Relaxed structures from a DFT study of gaseous MoO(acac); name: (acetylacetonato)oxomolybdenum

They can include metastable forms and fragments. An ion may have rearranged or come apart. Learned potentials proposed many of the starting structures.

The neutral form of MoO(acac) (5 C, 7 H, 1 Mo and 3 O atoms, doublet), relaxed in ωB97X-D3(BJ):
16
pbc="F F F"
Mo 0.427 -1.77 -2.004
O 0.694 -2.856 -3.229
C 1.545 2.098 -0.461
C 0.833 0.773 -0.535
O 1.144 0.04 -1.552
C -0.096 0.398 0.451
C -0.827 -0.801 0.502
C -1.794 -1.069 1.625
O -0.736 -1.741 -0.379
H 1.326 2.682 -1.369
H 2.633 1.928 -0.436
H 1.249 2.679 0.422
H -0.267 1.11 1.259
H -1.5 -1.993 2.148
H -1.831 -0.242 2.346
H -2.8 -1.234 1.21

The cation of MoO(acac) (5 C, 7 H, 1 Mo and 3 O atoms, charge +1, triplet), relaxed in ωB97X-D3(BJ):
16
pbc="F F F"
Mo 0.264 -1.666 -2.11
O 1 -2.922 -2.853
C 1.552 2.082 -0.478
C 0.77 0.815 -0.549
O 0.953 0.112 -1.637
C -0.097 0.414 0.476
C -0.873 -0.752 0.482
C -1.779 -1.096 1.614
O -0.859 -1.617 -0.499
H 1.32 2.698 -1.361
H 2.626 1.839 -0.529
H 1.343 2.647 0.437
H -0.177 1.07 1.343
H -1.466 -2.064 2.039
H -1.774 -0.329 2.398
H -2.802 -1.229 1.228

The anion of MoO(acac) (5 C, 7 H, 1 Mo and 3 O atoms, charge -1, singlet), relaxed in ωB97X-D3(BJ):
16
pbc="F F F"
Mo 0.42 -1.726 -1.941
O 0.694 -2.836 -3.183
C 1.556 2.101 -0.471
C 0.846 0.774 -0.547
O 1.192 0.034 -1.609
C -0.09 0.372 0.419
C -0.837 -0.815 0.502
C -1.807 -1.073 1.624
O -0.76 -1.812 -0.391
H 1.349 2.711 -1.37
H 2.652 1.957 -0.427
H 1.248 2.676 0.416
H -0.263 1.089 1.228
H -1.533 -1.989 2.179
H -1.836 -0.233 2.337
H -2.83 -1.23 1.233
